Relaxed surfaces of ZnBe3Te4 (I-43m)

Miller indices refer to the conventional cell with roughly a = 11.6 Å. A slab's termination, or an adsorbate's site, needn't be the most stable one. Unless it was free, the lattice is the bulk crystal's, which may come from another functional.

A (110) slab (24 Be, 32 Te and 8 Zn atoms), relaxed in r2SCAN with the first 32 atoms held:
64
Lattice="9.9965 0 0 -3.3322 9.4248 0 0 0 28.5473" pbc="T T F"
Te 4.936 6.981 11.059
Te 4.998 0 11.211
Be 9.136 2.372 11.183
Te -1.666 4.712 11.211
Be 5.855 4.692 11.239
Be 2.472 7.085 11.239
Be -0.809 9.405 11.183
Te 1.604 2.268 11.363
Te 8.241 1.242 13.141
Te -1.576 8.183 13.141
Be 5.81 1.196 13.22
Be -0.809 5.877 13.22
Zn 5.804 8.208 13.185
Te 4.998 3.534 13.252
Be 2.523 3.568 13.255
Te 1.666 5.89 13.252
Zn 2.581 0 15.292
Te 5.185 0 15.292
Zn -0.86 2.433 15.292
Te 1.756 2.483 15.292
Be 5.804 4.68 15.292
Te -1.728 4.888 15.292
Te 4.908 6.941 15.292
Be 2.478 7.032 15.292
Te 4.998 3.534 17.333
Be 2.523 3.568 17.329
Te 1.666 5.89 17.333
Be 5.81 1.196 17.364
Te 8.241 1.242 17.443
Be -0.809 5.877 17.364
Te -1.576 8.183 17.443
Zn 5.804 8.208 17.399
Te 1.62 2.292 6.9
Te 5.178 7.322 6.889
Te 4.957 0.291 7.03
Te -1.378 4.77 7.03
Zn 6.141 5.056 7.581
Zn 2.72 7.476 7.581
Be 2.67 0.315 7.656
Be -0.593 2.622 7.656
Zn 2.429 3.435 9.135
Be 5.828 8.242 9.075
Be 5.833 1.158 9.159
Te 8.323 1.152 9.193
Be -0.853 5.886 9.159
Te -1.688 8.231 9.193
Te 5.06 3.463 9.286
Te 1.578 5.924 9.286
Te 1.614 2.282 19.245
Te 8.323 4.688 19.345
Te 1.645 9.41 19.345
Be 9.149 2.349 19.434
Be 5.842 4.639 19.426
Be 2.426 7.054 19.426
Be -0.835 9.409 19.434
Te 4.9 6.93 19.527
Be 6.111 1.44 20.858
Zn 2.735 3.868 20.94
Be -0.679 6.242 20.858
Be 6.031 8.529 20.874
Te 8.397 1.196 21.473
Te 5.218 3.533 21.532
Te 1.591 6.097 21.532
Te -1.671 8.316 21.473

A (110) slab (24 Be, 32 Te and 8 Zn atoms), relaxed in r2SCAN:
64
Lattice="9.9965 0 0 -3.3322 9.4248 0 0 0 30.6394" pbc="T T F"
Te -1.556 4.85 6.981
Te 5.094 7.104 7.079
Be 6.151 5.166 7.577
Be 8.438 2.913 8.058
Te 1.606 6.046 8.807
Te 5.017 3.435 8.947
Be 6.082 7.874 9.049
Te -1.551 8.241 9.131
Be -0.775 5.941 9.18
Te 8.283 1.038 9.321
Zn 2.502 3.833 9.553
Be 5.978 1.437 9.739
Zn 2.467 7.009 11.056
Te 1.548 2.14 11.235
Te -1.495 4.666 11.222
Zn 5.895 4.656 11.231
Te 5.089 7.131 11.187
Be -0.911 9.26 11.201
Te 4.903 0.069 11.323
Be 9.119 2.304 11.335
Te 8.32 1.097 13.33
Be -0.863 5.849 13.294
Te 1.572 5.905 13.313
Te -1.683 8.181 13.294
Be 5.845 8.187 13.252
Be 5.844 1.085 13.369
Zn 2.435 3.437 13.359
Te 5.061 3.392 13.372
Te 4.92 6.91 15.155
Be 9.123 2.294 15.343
Be 5.834 4.622 15.332
Te 8.314 4.636 15.288
Be 2.458 7.007 15.297
Be -0.831 9.334 15.308
Te 1.649 9.348 15.351
Te 1.588 2.198 15.485
Be 5.801 1.136 17.346
Te 8.236 1.193 17.326
Te 4.981 3.469 17.345
Be -0.821 5.798 17.27
Te 1.655 5.81 17.309
Te -1.603 8.104 17.268
Zn 5.767 8.149 17.281
Be 2.513 3.474 17.387
Te 8.235 4.781 19.317
Be 2.455 7.016 19.304
Be 5.753 4.547 19.438
Te 4.88 6.852 19.404
Zn -0.77 9.368 19.409
Te 1.837 9.379 19.417
Te 1.757 2.418 19.453
Zn 9.131 2.297 19.583
Be -0.686 6.149 20.9
Zn 5.834 8.545 21.086
Te 1.619 5.75 21.318
Be 5.889 1.228 21.459
Te 5.114 3.529 21.508
Be 2.75 3.162 21.59
Te -1.647 8.147 21.692
Te 8.27 1.334 21.833
Be 1.773 7.626 22.582
Be 2.819 0.454 23.062
Te 1.761 2.392 23.561
Te 5.108 0.138 23.658

A (321) slab (48 Be, 64 Te and 16 Zn atoms), relaxed in r2SCAN with the first 72 atoms held:
128
Lattice="9.9965 0 0 -3.3322 24.9356 0 0 0 29.5841" pbc="T T F"
Be -0.854 23.607 11.646
Te 1.576 23.624 11.557
Te 1.576 4.778 11.723
Be 9.142 4.864 11.694
Te 8.33 11.132 11.682
Be 5.855 11.163 11.667
Be 2.523 17.356 11.715
Te 4.998 17.366 11.682
Te 4.936 2.838 12.396
Be 5.804 15.145 12.422
Zn 2.472 21.315 12.403
Te 5.088 21.277 12.37
Be 2.472 2.642 12.464
Be -0.854 8.933 12.477
Te 1.576 9.002 12.536
Te -1.728 15.106 12.626
Zn 5.804 0.518 13.199
Te 8.42 0.565 13.183
Be -0.809 12.885 13.205
Te 1.666 12.913 13.224
Te -1.666 19.147 13.224
Be 5.855 19.124 13.199
Zn 2.472 6.665 13.3
Te 5.088 6.655 13.349
Te 4.936 10.554 13.881
Be 5.855 4.45 14.03
Te 8.33 4.453 13.996
Be 2.472 10.711 14.016
Te 1.666 16.921 13.996
Be -0.809 16.954 13.988
Te -1.48 23.154 13.996
Zn 5.913 23.154 13.996
Te 4.908 14.718 14.642
Be 2.478 14.701 14.731
Te 1.666 2.226 14.767
Be 9.187 2.257 14.752
Be 5.855 8.45 14.8
Te 8.33 8.46 14.767
Te 1.576 20.808 14.808
Be -0.854 20.894 14.779
Be 9.136 6.24 15.507
Te -1.576 12.372 15.455
Zn 5.804 12.41 15.488
Be 2.472 18.672 15.549
Te 4.936 18.868 15.481
Be 2.478 0.027 15.562
Te 4.908 0.096 15.621
Te 1.604 6.201 15.711
Be 2.523 3.979 16.29
Te 4.998 4.008 16.309
Be -0.809 10.218 16.284
Te 1.666 10.241 16.309
Zn 5.804 16.548 16.284
Te -1.576 16.595 16.268
Zn 2.472 22.695 16.385
Te 5.088 22.685 16.434
Te 8.268 1.648 16.966
Be 5.804 1.805 17.101
Be 2.523 8.048 17.073
Te 4.998 8.015 17.081
Zn -0.751 14.249 17.081
Te 1.852 14.249 17.081
Te -1.666 20.483 17.081
Be 5.855 20.48 17.115
Te 8.241 5.813 17.727
Be 5.81 5.795 17.816
Be -0.809 18.287 17.837
Te 4.908 11.902 17.893
Be 2.478 11.988 17.864
Te 1.666 18.256 17.852
Te -1.666 24.49 17.852
Be 5.855 24.48 17.885
Te -1.205 24.507 6.903
Te 1.79 22.216 7.735
Zn 6.541 24.36 7.869
Be -0.457 22.626 8.263
Te 5.13 1.382 8.514
Te 5.021 20.081 8.502
Be 2.884 0.823 8.868
Be 2.731 20.446 9.02
Te -1.718 17.943 9.184
Be 2.381 24.057 9.274
Te 4.866 24.013 9.623
Be 6.016 18.31 9.754
Te 8.362 3.16 10.035
Te 1.902 15.602 10.063
Be 5.821 21.747 10.114
Te -1.675 21.808 10.146
Be 6.103 2.573 10.348
Zn -0.588 16.029 10.512
Te 8.848 7.173 10.643
Te 5.055 13.294 10.796
Te 1.568 19.429 10.808
Te 1.653 0.876 10.906
Be 9.14 1.051 10.931
Be -0.908 19.531 10.864
Be 2.793 13.778 11.3
Zn 6.598 7.016 11.449
Be 6.061 9.881 18.027
Be 2.817 16.227 18.15
Te 1.725 3.458 18.528
Te 8.331 10.132 18.605
Be -0.838 22.274 18.643
Zn 9.091 3.501 18.694
Zn -0.576 7.819 18.817
Te 5.038 15.961 18.782
Te 1.613 22.211 18.816
Be 2.518 1.33 19.417
Te 5.001 1.283 19.362
Te 4.972 20.055 19.377
Te 1.883 7.905 19.481
Be 6.074 17.951 19.537
Zn 2.822 5.521 19.604
Be 2.437 19.982 19.606
Te -1.661 17.539 20.008
Te 4.973 24.038 20.143
Te 5.298 5.425 20.202
Be 6.062 3.174 20.338
Be 6.069 21.938 20.35
Be 2.44 24.018 20.371
Te -1.67 21.821 20.951
Be 9.375 1.018 21.098
Zn -0.387 19.493 21.123
Te 8.279 3.114 21.161
Te 1.644 1.208 21.695
Te 1.99 19.264 21.778
Zn -0.388 23.95 21.989
Te 1.99 23.805 22.65

A (211) slab (36 Be, 48 Te and 12 Zn atoms), relaxed in r2SCAN with the first 40 atoms held:
96
Lattice="9.9965 0 0 0 16.3242 0 0 0 28.411" pbc="T T F"
Be 2.523 6.09 11.842
Be 2.523 10.234 11.842
Be 2.478 2.072 11.874
Te 4.908 2.151 11.92
Te 4.998 6.122 11.856
Te 4.998 10.203 11.856
Te 4.908 14.174 11.92
Be 2.478 14.252 11.874
Te 8.268 3.929 12.946
Te 8.241 8.162 12.907
Te 8.268 12.395 12.946
Be 5.81 8.162 12.998
Zn 5.804 0 13.111
Be 5.804 4.109 13.05
Be 5.804 12.215 13.05
Te 8.42 0 13.161
Te 1.756 6.011 14.149
Te 1.756 10.313 14.149
Te 1.666 2.041 14.212
Be 9.187 2.037 14.246
Zn 9.136 6.055 14.174
Zn 9.136 10.269 14.174
Te 1.666 14.284 14.212
Be 9.187 14.287 14.246
Be 2.472 0 15.359
Be 2.523 4.053 15.37
Te 4.998 4.081 15.391
Zn 2.581 8.162 15.391
Te 5.185 8.162 15.391
Te 4.998 12.243 15.391
Be 2.523 12.271 15.37
Te 4.936 0 15.566
Te 8.33 2.041 16.569
Be 5.855 2.072 16.555
Te 8.241 6.011 16.632
Be 5.81 6.09 16.587
Be 5.81 10.234 16.587
Te 8.241 10.313 16.632
Be 5.855 14.252 16.555
Te 8.33 14.284 16.569
Te 1.683 6.023 6.834
Te 1.698 10.373 6.88
Te 1.91 2.022 6.988
Be 9.944 1.979 8.034
Be 9.811 6.086 8.011
Be 9.792 10.399 8.031
Te 5.017 16.233 7.981
Te 4.945 4.286 8.093
Te 4.983 12.064 8.134
Te 5.178 8.158 8.212
Be 2.546 4.145 8.279
Zn 2.587 8.134 8.254
Be 2.854 0.472 8.581
Be 2.724 11.721 8.591
Te 8.468 14.136 9.198
Zn 5.5 2.094 9.315
Zn 5.837 14.185 9.434
Te 8.276 2.123 9.513
Be 5.605 6.156 9.455
Be 5.648 10.155 9.452
Te 8.255 6.112 9.645
Te 8.246 10.197 9.656
Te 1.672 4.09 10.646
Zn 9.16 16.146 10.646
Te 1.818 0.005 10.697
Be 9.215 4.064 10.72
Be 9.202 8.163 10.72
Te 1.636 12.239 10.683
Be 9.129 12.343 10.651
Te 1.652 8.164 10.767
Te 1.538 0.002 17.601
Te 1.568 4.266 17.641
Te 1.556 12.094 17.663
Be 9.082 4.031 17.805
Te 1.676 8.131 17.874
Be 8.968 12.278 17.897
Be 9.063 16.316 17.855
Zn 8.997 8.193 18.008
Be 2.701 10.15 18.394
Zn 2.713 14.224 18.42
Zn 2.65 2.14 18.456
Te 4.924 6.113 18.912
Te 5.152 2.123 18.987
Te 5.016 10.142 18.972
Te 5.184 14.17 18.992
Be 2.392 6.122 19.13
Be 6.2 4.212 19.531
Be 6.107 8.045 19.623
Be 6.316 12.119 19.552
Zn 6.533 16.313 19.717
Te 8.416 3.997 20.146
Te 8.917 0.012 20.21
Te 8.462 12.182 20.185
Te 8.242 8.2 20.515
Be 9.389 6.103 20.661
Te 1.63 6.084 21.309

A (100) slab (24 Be, 32 Te and 8 Zn atoms), relaxed in r2SCAN:
64
Lattice="11.5429 0 0 0 11.5429 0 0 0 28.5944" pbc="T T F"
Te 0 5.771 8.233
Te 3.117 3.18 8.428
Te 8.426 8.363 8.428
Te 0 0 8.658
Zn 0.722 2.756 9.09
Zn 10.821 8.787 9.09
Be 1.902 5.047 9.471
Be 9.641 6.496 9.471
Be 3.979 2.01 10.338
Be 7.564 9.533 10.338
Be 10.343 0.877 10.522
Be 1.2 10.666 10.522
Te 5.965 2.808 11.208
Te 5.578 8.735 11.208
Te 8.641 5.577 11.312
Te 2.902 5.966 11.312
Te 3.006 0.165 11.533
Te 11.391 2.734 11.548
Te 0.152 8.809 11.548
Te 8.537 11.378 11.533
Zn 4.311 4.246 12.668
Zn 7.232 7.297 12.668
Be 10 4.384 12.846
Be 1.543 7.159 12.846
Be 7.071 1.428 12.868
Be 4.472 10.115 12.868
Be 1.429 1.422 12.988
Be 10.114 10.121 12.988
Te 8.561 2.903 14.218
Te 0 5.771 14.219
Te 2.982 8.64 14.218
Te 0 0 14.318
Te 5.771 5.771 14.276
Te 5.771 0 14.376
Te 2.789 2.868 14.376
Te 8.754 8.675 14.376
Be 7.2 4.35 15.607
Be 4.343 7.193 15.607
Be 4.228 1.388 15.748
Be 1.3 4.343 15.726
Be 10.243 7.2 15.726
Be 7.314 10.155 15.748
Zn 10.082 1.525 15.927
Zn 1.461 10.018 15.927
Te 5.62 3.037 17.046
Te 5.923 8.506 17.046
Te 8.777 5.607 17.061
Te 2.766 5.936 17.061
Te 2.87 0.194 17.283
Te 8.673 11.349 17.283
Te 0.193 2.963 17.386
Te 11.35 8.579 17.386
Be 4.571 4.895 18.073
Be 6.972 6.648 18.073
Be 9.75 3.761 18.256
Be 1.793 7.782 18.256
Be 7.673 0.724 19.123
Be 3.869 10.818 19.123
Zn 6.493 3.016 19.505
Zn 5.05 8.527 19.505
Te 5.771 5.771 19.937
Te 8.888 2.592 20.166
Te 2.655 8.951 20.166
Te 5.771 0 20.361

A (110) slab (48 Be, 64 Te and 16 Zn atoms), relaxed in r2SCAN:
128
Lattice="9.9965 0 0 -3.3322 18.8495 0 0 0 30.5842" pbc="T T F"
Te -1.714 16.626 6.772
Te 8.316 9.102 6.948
Te 1.77 11.569 6.878
Te 5.233 14.047 7.034
Be 6.194 16.157 7.541
Zn -0.672 11.413 7.58
Zn 2.771 13.809 7.597
Be 6.468 9.869 7.915
Be 2.289 10.533 9.044
Zn -1.055 15.553 8.954
Te 1.669 1.176 9.105
Te 4.87 3.365 9.06
Te 8.505 5.857 9.061
Te 1.647 8.214 9.068
Te 5.043 17.707 9.148
Be -0.796 8.184 9.213
Be 5.772 13.033 9.187
Te 1.642 15.452 9.237
Te 4.869 10.685 9.293
Te -1.788 12.969 9.297
Zn 6.036 5.583 9.638
Be 9.402 0.992 9.684
Be 2.739 17.48 9.7
Be 2.61 3.255 9.761
Te 8.202 2.512 11.05
Te 1.556 11.905 11.024
Be 2.431 0.036 11.148
Be 5.719 2.407 11.143
Be 2.409 7.166 11.112
Te 4.948 0.042 11.247
Be -0.853 4.83 11.15
Te 8.304 9.443 11.196
Be 5.852 9.462 11.249
Be -0.91 11.798 11.247
Be 2.449 14.2 11.226
Te 4.943 14.183 11.224
Be 5.803 16.494 11.242
Te 1.62 4.802 11.262
Te 4.896 7.192 11.316
Te -1.749 16.577 11.317
Te 1.72 1.273 13.139
Te 1.544 8.227 13.132
Zn 9.099 1.276 13.192
Be 2.477 3.598 13.243
Te 4.957 3.57 13.228
Be 5.812 5.903 13.245
Te 8.288 5.931 13.227
Be -0.887 8.265 13.212
Zn 2.416 10.682 13.166
Te 5.04 10.695 13.166
Be 5.81 13.002 13.226
Be -0.853 15.306 13.241
Te 4.877 17.656 13.159
Te -1.712 12.988 13.257
Te 1.622 15.349 13.254
Be 2.444 17.683 13.256
Zn 2.522 0.037 15.292
Te 5.135 0.046 15.292
Be 5.765 2.445 15.292
Te 8.195 2.538 15.292
Te 1.558 4.585 15.292
Be 9.088 4.806 15.292
Te 5.042 6.969 15.292
Zn 2.423 7.052 15.292
Zn 5.885 9.44 15.292
Te -1.514 9.453 15.292
Be -0.898 11.844 15.292
Te 1.533 11.942 15.292
Te 4.892 13.997 15.292
Be 2.429 14.194 15.292
Te -1.609 16.395 15.292
Zn 5.78 16.441 15.292
Be 2.477 3.598 17.341
Be 5.812 5.903 17.339
Te -1.712 12.988 17.327
Be -0.853 15.306 17.343
Te 1.622 15.349 17.33
Be 2.444 17.683 17.328
Te 1.72 1.273 17.445
Zn 9.099 1.276 17.392
Te 4.957 3.57 17.356
Te 8.288 5.931 17.357
Be -0.887 8.265 17.372
Zn 2.416 10.682 17.419
Te 5.04 10.695 17.418
Be 5.81 13.002 17.358
Te 4.877 17.656 17.425
Te 1.544 8.227 17.452
Te 4.948 0.042 19.338
Te 1.62 4.802 19.323
Te 4.896 7.192 19.268
Be 5.852 9.462 19.336
Be -0.91 11.798 19.338
Be 5.803 16.494 19.342
Te -1.749 16.577 19.267
Be 2.431 0.036 19.436
Be 5.719 2.407 19.441
Be -0.853 4.83 19.434
Te 8.304 9.443 19.389
Be 2.449 14.2 19.358
Te 4.943 14.183 19.36
Te 8.202 2.512 19.534
Be 2.409 7.166 19.472
Te 1.556 11.905 19.56
Be 2.61 3.255 20.824
Be 9.402 0.992 20.9
Zn 6.036 5.583 20.946
Be 2.739 17.48 20.885
Te 4.869 10.685 21.291
Te -1.788 12.969 21.287
Te 1.642 15.452 21.347
Be -0.796 8.184 21.372
Be 5.772 13.033 21.397
Te 5.043 17.707 21.436
Te 1.669 1.176 21.479
Te 4.87 3.365 21.524
Te 8.505 5.857 21.523
Te 1.647 8.214 21.516
Be 2.289 10.533 21.54
Zn -1.055 15.553 21.63
Be 6.468 9.869 22.669
Zn -0.672 11.413 23.005
Zn 2.771 13.809 22.987
Be 6.194 16.157 23.043
Te 5.233 14.047 23.55
Te 8.316 9.102 23.636
Te 1.77 11.569 23.706
Te -1.714 16.626 23.812
